Relaxed structures: P6/mmm TaB2(0001) on Cmcm CaSO4(001)

8 cells of TaB2(0001) on 3 of CaSO4(001), with [11-20] along [010]; the film is strained by +0.3% and −2.4% in the plane and +1.1% along its normal. The learned potential PET-MAD placed the film on the substrate, for up to three pairs of terminations. DFT then relaxed up to 6 Å on each side of the interface, with the rest of the substrate held and the rest of the film rigid, and the same atoms of each slab alone.

The interface (64 B, 18 Ca, 72 O, 18 S and 32 Ta atoms), relaxed in r2SCAN+rVV10:
204
Lattice="-4.1084 4.6169 0 -5.7284 -9.2339 0 0 0 48" pbc="T T F"
O -5.979 -3.744 7.35
O -5.439 0.873 7.35
O -0.79 0.873 7.35
O -6.846 -6.206 8.462
O -8.076 -3.164 8.468
O -3.428 -3.164 8.468
S -6.593 -3.049 8.48
S -1.944 -3.049 8.48
O -6.306 -1.589 8.462
O -1.658 -1.589 8.462
O -2.888 1.453 8.468
S -1.405 1.568 8.48
Ca -4.59 -5.302 8.571
Ca -4.05 -0.685 8.571
Ca -3.51 3.932 8.571
O -6.045 -3.658 9.726
O -5.505 0.959 9.726
O -0.857 0.959 9.726
O -4.339 -5.573 10.838
O -3.799 -0.956 10.838
O -3.259 3.661 10.838
O -6.93 -6.093 12.031
Ca -5.799 -3.93 12.015
O -8.171 -3.06 12.03
O -3.522 -3.06 12.03
S -7.861 -1.615 12.027
S -3.213 -1.615 12.027
O -6.39 -1.476 12.031
O -1.742 -1.476 12.031
Ca -5.259 0.687 12.015
Ca -0.611 0.687 12.015
O -2.982 1.557 12.03
S -2.673 3.002 12.027
O -4.347 -5.563 13.203
O -3.807 -0.946 13.203
O -3.267 3.671 13.203
O -6.03 -3.671 14.33
O -5.49 0.946 14.33
O -0.842 0.946 14.33
O -6.851 -6.185 15.509
Ca -4.575 -5.307 15.509
O -8.086 -3.148 15.509
O -3.438 -3.148 15.509
S -6.618 -3.011 15.509
S -1.969 -3.011 15.509
O -6.311 -1.568 15.509
O -1.662 -1.568 15.509
Ca -4.035 -0.69 15.509
O -2.898 1.469 15.509
S -1.429 1.606 15.509
Ca -3.495 3.927 15.509
O -6.03 -3.671 16.689
O -5.49 0.946 16.689
O -0.842 0.946 16.689
O -4.347 -5.563 17.816
O -3.807 -0.946 17.816
O -3.267 3.671 17.816
O -6.939 -6.086 18.995
Ca -5.802 -3.927 18.995
O -8.175 -3.049 18.995
O -3.526 -3.049 18.995
S -7.868 -1.606 18.995
S -3.219 -1.606 18.995
O -6.399 -1.469 18.995
O -1.751 -1.469 18.995
Ca -5.262 0.69 18.995
Ca -0.614 0.69 18.995
O -2.986 1.568 18.995
S -2.679 3.011 18.995
O -4.347 -5.563 20.175
O -3.807 -0.946 20.175
O -3.267 3.671 20.175
O -6.03 -3.671 21.301
O -5.49 0.946 21.301
O -0.842 0.946 21.301
O -6.882 -6.213 22.524
Ca -4.608 -5.344 22.48
O -8.105 -3.192 22.483
O -3.475 -3.198 22.455
S -2.005 -3.052 22.493
S -6.635 -3.039 22.495
O -6.346 -1.588 22.507
O -1.71 -1.602 22.53
Ca -4.069 -0.719 22.482
O -2.919 1.425 22.477
S -1.447 1.57 22.496
Ca -3.534 3.894 22.462
O -6.043 -3.705 23.678
O -5.55 0.871 23.672
O -0.853 0.874 23.654
O -4.374 -5.687 24.788
O -4.078 -1.24 24.765
O -3.497 3.506 24.753
O -7.055 -6.343 25.645
O -3.074 1.261 25.6
O -8.249 -3.291 25.797
O -1.921 -1.726 25.822
S -2.782 2.698 25.762
S -3.39 -1.788 25.944
Ca -5.994 -4.159 26.018
S -8.069 -1.834 25.976
Ca -5.412 0.517 26.033
Ca -0.742 0.454 25.979
O -3.77 -3.201 26.164
O -6.643 -1.58 26.289
O -4.853 -5.965 27.065
O -3.843 -0.918 27.068
O -3.27 3.17 27.09
Ta -5.322 -6.34 29.216
Ta -3.511 -0.587 29.215
Ta -2.634 2.364 29.229
Ta -7.393 -4.009 29.392
Ta -4.425 -3.46 29.38
Ta -6.475 -1.149 29.362
Ta -0.537 0.007 29.38
Ta -5.588 1.735 29.401
B -6.659 -7.48 30.827
B -7.026 -5.778 30.837
B -2.225 0.598 30.829
B -3.875 1.165 30.843
B -8.697 -5.191 30.876
B -4.054 -5.196 30.862
B -5.723 -4.626 30.863
B -2.751 -4.032 30.894
B -9.093 -3.444 30.871
B -6.107 -2.883 30.889
B -7.795 -2.292 30.874
B -3.14 -2.286 30.881
B -4.802 -1.717 30.861
B -1.848 -1.129 30.873
B -5.168 0 30.864
B -4.262 2.89 30.877
Ta -5.356 -6.339 32.544
Ta -7.403 -4.034 32.535
Ta -4.432 -3.456 32.54
Ta -6.483 -1.149 32.54
Ta -3.511 -0.566 32.547
Ta -0.537 0.006 32.542
Ta -5.568 1.741 32.538
Ta -2.593 2.315 32.549
B -6.646 -7.494 34.21
B -7.026 -5.764 34.21
B -8.7 -5.185 34.21
B -4.054 -5.187 34.21
B -5.727 -4.608 34.21
B -2.754 -4.031 34.21
B -9.081 -3.456 34.21
B -6.108 -2.879 34.21
B -7.781 -2.3 34.21
B -3.135 -2.302 34.21
B -4.809 -1.722 34.21
B -1.836 -1.145 34.21
B -5.189 0.007 34.21
B -2.217 0.584 34.21
B -3.89 1.163 34.21
B -4.271 2.892 34.21
Ta -5.35 -6.34 35.883
Ta -7.404 -4.032 35.883
Ta -4.431 -3.455 35.883
Ta -6.485 -1.146 35.883
Ta -3.513 -0.569 35.883
Ta -0.54 0.008 35.883
Ta -5.567 1.739 35.883
Ta -2.594 2.316 35.883
B -6.647 -7.495 37.541
B -7.027 -5.764 37.541
B -8.701 -5.186 37.541
B -4.054 -5.187 37.541
B -5.728 -4.609 37.541
B -2.755 -4.032 37.541
B -9.081 -3.455 37.541
B -6.108 -2.878 37.541
B -7.782 -2.301 37.541
B -3.135 -2.301 37.541
B -4.81 -1.724 37.541
B -1.837 -1.146 37.541
B -5.189 0.007 37.541
B -2.217 0.584 37.541
B -3.891 1.162 37.541
B -4.271 2.893 37.541
Ta -5.349 -6.343 39.197
Ta -7.403 -4.034 39.197
Ta -4.43 -3.457 39.197
Ta -6.484 -1.149 39.197
Ta -3.512 -0.572 39.197
Ta -0.539 0.005 39.197
Ta -5.566 1.737 39.197
Ta -2.593 2.314 39.197
B -6.645 -7.497 40.844
B -7.022 -5.766 40.844
B -8.699 -5.188 40.844
B -4.05 -5.189 40.844
B -5.726 -4.611 40.844
B -2.753 -4.034 40.844
B -9.077 -3.457 40.844
B -6.104 -2.88 40.844
B -7.78 -2.303 40.844
B -3.131 -2.303 40.844
B -4.808 -1.726 40.844
B -1.835 -1.149 40.844
B -5.185 0.006 40.844
B -2.213 0.583 40.844
B -3.889 1.16 40.844
B -4.267 2.891 40.844

The strained slab of P6/mmm TaB2(0001) alone (64 B and 32 Ta atoms), relaxed in r2SCAN+rVV10:
96
Lattice="-4.1084 4.6169 0 -5.7284 -9.2339 0 0 0 25.6" pbc="T T F"
Ta -5.355 -6.697 7.066
Ta -7.41 -4.389 7.066
Ta -4.437 -3.811 7.066
Ta -6.491 -1.503 7.066
Ta -3.518 -0.926 7.066
Ta -0.545 -0.349 7.066
Ta -5.573 1.383 7.066
Ta -2.6 1.96 7.066
B -6.652 -7.849 8.589
B -7.032 -6.122 8.589
B -8.706 -5.541 8.589
B -4.059 -5.545 8.589
B -5.733 -4.964 8.589
B -2.761 -4.386 8.589
B -9.086 -3.813 8.589
B -6.113 -3.236 8.589
B -7.788 -2.655 8.589
B -3.14 -2.659 8.589
B -4.815 -2.078 8.589
B -1.842 -1.501 8.589
B -5.194 -0.351 8.589
B -2.222 0.226 8.589
B -3.896 0.808 8.589
B -4.276 2.535 8.589
Ta -5.355 -6.697 10.257
Ta -7.41 -4.389 10.257
Ta -4.437 -3.811 10.257
Ta -6.491 -1.503 10.257
Ta -3.518 -0.926 10.257
Ta -0.545 -0.349 10.257
Ta -5.572 1.383 10.257
Ta -2.6 1.96 10.257
B -6.651 -7.85 11.933
B -7.032 -6.121 11.933
B -8.706 -5.542 11.933
B -4.059 -5.544 11.933
B -5.733 -4.965 11.933
B -2.76 -4.388 11.933
B -9.086 -3.812 11.933
B -6.114 -3.235 11.933
B -7.787 -2.656 11.933
B -3.141 -2.658 11.933
B -4.814 -2.079 11.933
B -1.842 -1.502 11.933
B -5.195 -0.35 11.933
B -2.222 0.227 11.933
B -3.896 0.806 11.933
B -4.276 2.536 11.933
Ta -5.355 -6.697 13.606
Ta -7.41 -4.389 13.606
Ta -4.437 -3.811 13.606
Ta -6.491 -1.503 13.606
Ta -3.518 -0.926 13.606
Ta -0.545 -0.349 13.606
Ta -5.572 1.383 13.606
Ta -2.6 1.96 13.606
B -6.652 -7.851 15.264
B -7.032 -6.12 15.264
B -8.707 -5.543 15.264
B -4.059 -5.543 15.264
B -5.734 -4.966 15.264
B -2.761 -4.389 15.264
B -9.086 -3.812 15.264
B -6.114 -3.235 15.264
B -7.788 -2.657 15.264
B -3.141 -2.658 15.264
B -4.815 -2.08 15.264
B -1.842 -1.503 15.264
B -5.195 -0.349 15.264
B -2.222 0.228 15.264
B -3.897 0.805 15.264
B -4.276 2.536 15.264
Ta -5.354 -6.699 16.92
Ta -7.409 -4.391 16.92
Ta -4.436 -3.814 16.92
Ta -6.49 -1.505 16.92
Ta -3.517 -0.928 16.92
Ta -0.544 -0.351 16.92
Ta -5.572 1.38 16.92
Ta -2.599 1.957 16.92
B -6.65 -7.854 18.567
B -7.028 -6.122 18.567
B -8.704 -5.545 18.567
B -4.055 -5.545 18.567
B -5.732 -4.968 18.567
B -2.759 -4.391 18.567
B -9.082 -3.814 18.567
B -6.109 -3.237 18.567
B -7.786 -2.659 18.567
B -3.137 -2.66 18.567
B -4.813 -2.082 18.567
B -1.84 -1.505 18.567
B -5.191 -0.351 18.567
B -2.218 0.226 18.567
B -3.895 0.803 18.567
B -4.272 2.534 18.567

The interface (64 B, 18 Ca, 72 O, 18 S and 32 Ta atoms), relaxed in r2SCAN+rVV10:
204
Lattice="-4.1084 4.6169 0 -5.7284 -9.2339 0 0 0 48" pbc="T T F"
O -5.979 -3.744 6.963
O -5.439 0.873 6.963
O -0.79 0.873 6.963
O -6.846 -6.206 8.074
O -8.076 -3.164 8.08
O -3.428 -3.164 8.08
S -6.593 -3.049 8.093
S -1.944 -3.049 8.093
O -6.306 -1.589 8.074
O -1.658 -1.589 8.074
O -2.888 1.453 8.08
S -1.405 1.568 8.093
Ca -4.59 -5.302 8.183
Ca -4.05 -0.685 8.183
Ca -3.51 3.932 8.183
O -6.045 -3.658 9.338
O -5.505 0.959 9.338
O -0.857 0.959 9.338
O -4.339 -5.573 10.451
O -3.799 -0.956 10.451
O -3.259 3.661 10.451
O -6.93 -6.093 11.644
Ca -5.799 -3.93 11.627
O -8.171 -3.06 11.642
O -3.522 -3.06 11.642
S -7.861 -1.615 11.639
S -3.213 -1.615 11.639
O -6.39 -1.476 11.644
O -1.742 -1.476 11.644
Ca -5.259 0.687 11.627
Ca -0.611 0.687 11.627
O -2.982 1.557 11.642
S -2.673 3.002 11.639
O -4.347 -5.563 12.816
O -3.807 -0.946 12.816
O -3.267 3.671 12.816
O -6.03 -3.671 13.942
O -5.49 0.946 13.942
O -0.842 0.946 13.942
O -6.851 -6.185 15.122
Ca -4.575 -5.307 15.122
O -8.086 -3.148 15.122
O -3.438 -3.148 15.122
S -6.618 -3.011 15.122
S -1.969 -3.011 15.122
O -6.311 -1.568 15.122
O -1.662 -1.568 15.122
Ca -4.035 -0.69 15.122
O -2.898 1.469 15.122
S -1.429 1.606 15.122
Ca -3.495 3.927 15.122
O -6.03 -3.671 16.302
O -5.49 0.946 16.302
O -0.842 0.946 16.302
O -4.347 -5.563 17.428
O -3.807 -0.946 17.428
O -3.267 3.671 17.428
O -6.939 -6.086 18.608
Ca -5.802 -3.927 18.608
O -8.175 -3.049 18.608
O -3.526 -3.049 18.608
S -7.868 -1.606 18.608
S -3.219 -1.606 18.608
O -6.399 -1.469 18.608
O -1.751 -1.469 18.608
Ca -5.262 0.69 18.608
Ca -0.614 0.69 18.608
O -2.986 1.568 18.608
S -2.679 3.011 18.608
O -4.347 -5.563 19.787
O -3.807 -0.946 19.787
O -3.267 3.671 19.787
O -6.03 -3.671 20.913
O -5.49 0.946 20.913
O -0.842 0.946 20.913
S -7.161 -7.618 22.092
O -6.849 -6.173 22.087
Ca -9.223 -5.298 22.091
Ca -4.573 -5.301 22.095
O -8.091 -3.14 22.095
O -3.443 -3.141 22.092
S -6.619 -3.002 22.093
S -1.972 -3.002 22.093
O -6.308 -1.557 22.089
O -1.661 -1.557 22.089
Ca -4.034 -0.683 22.092
O -2.904 1.478 22.092
O -6.572 -8.277 23.281
O -6.029 -3.661 23.282
O -5.492 0.955 23.282
O -8.968 -5.553 24.373
O -4.314 -5.556 24.383
O -3.788 -0.951 24.377
Ca -6.332 -8.518 25.564
S -8.429 -6.164 25.615
O -6.945 -6.048 25.648
Ca -5.787 -3.908 25.564
O -8.172 -3.015 25.646
S -7.887 -1.553 25.627
S -3.235 -1.548 25.62
O -1.751 -1.434 25.637
Ca -5.253 0.71 25.565
O -2.992 1.61 25.642
O -3.528 -3.008 25.669
O -6.403 -1.433 25.664
O -9.054 -5.464 26.739
O -3.846 -0.833 26.743
O -4.41 -5.479 26.751
B -5.808 -7.074 29.475
B -6.189 -5.339 29.484
B -7.856 -4.76 29.495
B -3.213 -4.765 29.49
B -4.892 -4.181 29.49
B -8.239 -3.035 29.48
B -5.269 -2.459 29.484
B -6.94 -1.88 29.485
B -2.293 -1.883 29.49
B -3.969 -1.302 29.5
B -1 -0.724 29.489
B -4.353 0.434 29.495
B -6.025 1.006 29.472
B -1.375 1.006 29.469
B -3.053 1.584 29.486
B -3.434 3.31 29.5
Ta -7.485 -6.494 31.146
Ta -4.511 -5.918 31.135
Ta -9.535 -4.191 31.146
Ta -2.675 -0.148 31.144
Ta -6.565 -3.609 31.161
Ta -3.593 -3.033 31.152
Ta -5.645 -0.727 31.15
Ta -4.728 2.162 31.156
B -5.807 -7.071 32.774
B -6.187 -5.344 32.777
B -7.862 -4.763 32.78
B -3.215 -4.767 32.777
B -4.888 -4.187 32.779
B -8.242 -3.035 32.777
B -5.268 -2.458 32.78
B -6.944 -1.877 32.779
B -2.296 -1.88 32.78
B -3.97 -1.3 32.78
B -0.997 -0.722 32.778
B -4.349 0.427 32.779
B -6.024 1.008 32.778
B -1.377 1.005 32.775
B -3.051 1.586 32.777
B -3.431 3.314 32.78
Ta -7.484 -6.496 34.442
Ta -4.511 -5.919 34.442
Ta -9.538 -4.187 34.442
Ta -6.565 -3.61 34.442
Ta -3.592 -3.033 34.442
Ta -5.647 -0.725 34.442
Ta -2.674 -0.148 34.442
Ta -4.728 2.161 34.442
B -5.807 -7.072 36.116
B -6.188 -5.343 36.116
B -7.861 -4.763 36.116
B -3.215 -4.766 36.116
B -4.888 -4.186 36.116
B -8.242 -3.034 36.116
B -5.269 -2.457 36.116
B -6.943 -1.878 36.116
B -2.296 -1.88 36.116
B -3.97 -1.301 36.116
B -0.997 -0.724 36.116
B -4.35 0.428 36.116
B -6.024 1.008 36.116
B -1.378 1.006 36.116
B -3.051 1.585 36.116
B -3.432 3.314 36.116
Ta -7.484 -6.497 37.796
Ta -4.511 -5.92 37.796
Ta -9.538 -4.189 37.796
Ta -6.565 -3.612 37.796
Ta -3.592 -3.034 37.796
Ta -5.646 -0.726 37.796
Ta -2.674 -0.149 37.796
Ta -4.728 2.159 37.796
B -5.808 -7.074 39.455
B -6.189 -5.342 39.455
B -7.863 -4.765 39.455
B -3.216 -4.765 39.455
B -4.89 -4.188 39.455
B -8.243 -3.034 39.455
B -5.27 -2.457 39.455
B -6.944 -1.88 39.455
B -2.298 -1.88 39.455
B -3.971 -1.302 39.455
B -0.999 -0.725 39.455
B -4.352 0.429 39.455
B -6.025 1.006 39.455
B -1.379 1.006 39.455
B -3.053 1.583 39.455
B -3.433 3.314 39.455
Ta -7.485 -6.497 41.015
Ta -4.512 -5.92 41.015
Ta -9.539 -4.188 41.015
Ta -6.566 -3.611 41.015
Ta -3.594 -3.034 41.015
Ta -5.648 -0.726 41.015
Ta -2.675 -0.149 41.015
Ta -4.729 2.16 41.015

The strained slab of P6/mmm TaB2(0001) alone (64 B and 32 Ta atoms), relaxed in r2SCAN+rVV10:
96
Lattice="-4.1084 4.6169 0 -5.7284 -9.2339 0 0 0 25.6" pbc="T T F"
B -5.809 -7.071 7.042
B -6.189 -5.341 7.043
B -7.863 -4.762 7.042
B -3.216 -4.764 7.043
B -4.89 -4.185 7.042
B -8.243 -3.033 7.043
B -5.27 -2.456 7.043
B -6.944 -1.876 7.042
B -2.298 -1.878 7.042
B -3.972 -1.3 7.043
B -0.998 -0.722 7.043
B -4.351 0.43 7.043
B -6.026 1.009 7.042
B -1.38 1.007 7.042
B -3.053 1.587 7.042
B -3.433 3.316 7.043
Ta -7.485 -6.494 8.707
Ta -4.512 -5.917 8.707
Ta -9.539 -4.186 8.707
Ta -6.566 -3.609 8.707
Ta -3.594 -3.032 8.707
Ta -5.648 -0.723 8.707
Ta -2.675 -0.146 8.707
Ta -4.73 2.162 8.707
B -5.809 -7.07 10.333
B -6.189 -5.342 10.333
B -7.863 -4.761 10.332
B -3.216 -4.765 10.333
B -4.89 -4.184 10.333
B -8.243 -3.033 10.332
B -5.27 -2.456 10.333
B -6.945 -1.876 10.333
B -2.297 -1.879 10.333
B -3.972 -1.299 10.332
B -0.999 -0.722 10.333
B -4.351 0.429 10.332
B -6.026 1.01 10.332
B -1.379 1.006 10.332
B -3.053 1.587 10.333
B -3.433 3.315 10.333
Ta -7.485 -6.494 11.994
Ta -4.513 -5.917 11.994
Ta -9.539 -4.186 11.994
Ta -6.567 -3.609 11.994
Ta -3.594 -3.032 11.994
Ta -5.648 -0.723 11.994
Ta -2.675 -0.146 11.994
Ta -4.73 2.162 11.994
B -5.809 -7.071 13.668
B -6.189 -5.341 13.668
B -7.863 -4.762 13.668
B -3.216 -4.764 13.668
B -4.89 -4.185 13.668
B -8.243 -3.033 13.668
B -5.271 -2.456 13.668
B -6.944 -1.876 13.668
B -2.298 -1.879 13.668
B -3.971 -1.299 13.668
B -0.999 -0.722 13.668
B -4.352 0.43 13.668
B -6.026 1.009 13.668
B -1.379 1.007 13.668
B -3.053 1.586 13.668
B -3.433 3.316 13.668
Ta -7.485 -6.496 15.348
Ta -4.512 -5.919 15.348
Ta -9.539 -4.187 15.348
Ta -6.566 -3.61 15.348
Ta -3.594 -3.033 15.348
Ta -5.648 -0.725 15.348
Ta -2.675 -0.147 15.348
Ta -4.729 2.161 15.348
B -5.81 -7.072 17.007
B -6.191 -5.341 17.007
B -7.864 -4.764 17.007
B -3.218 -4.764 17.007
B -4.891 -4.187 17.007
B -8.245 -3.032 17.007
B -5.272 -2.455 17.007
B -6.946 -1.878 17.007
B -2.299 -1.878 17.007
B -3.973 -1.301 17.007
B -1 -0.724 17.007
B -4.354 0.43 17.007
B -6.027 1.007 17.007
B -1.381 1.007 17.007
B -3.054 1.584 17.007
B -3.435 3.316 17.007
Ta -7.487 -6.495 18.567
Ta -4.514 -5.918 18.567
Ta -9.541 -4.187 18.567
Ta -6.568 -3.61 18.567
Ta -3.595 -3.033 18.567
Ta -5.649 -0.724 18.567
Ta -2.677 -0.147 18.567
Ta -4.731 2.161 18.567
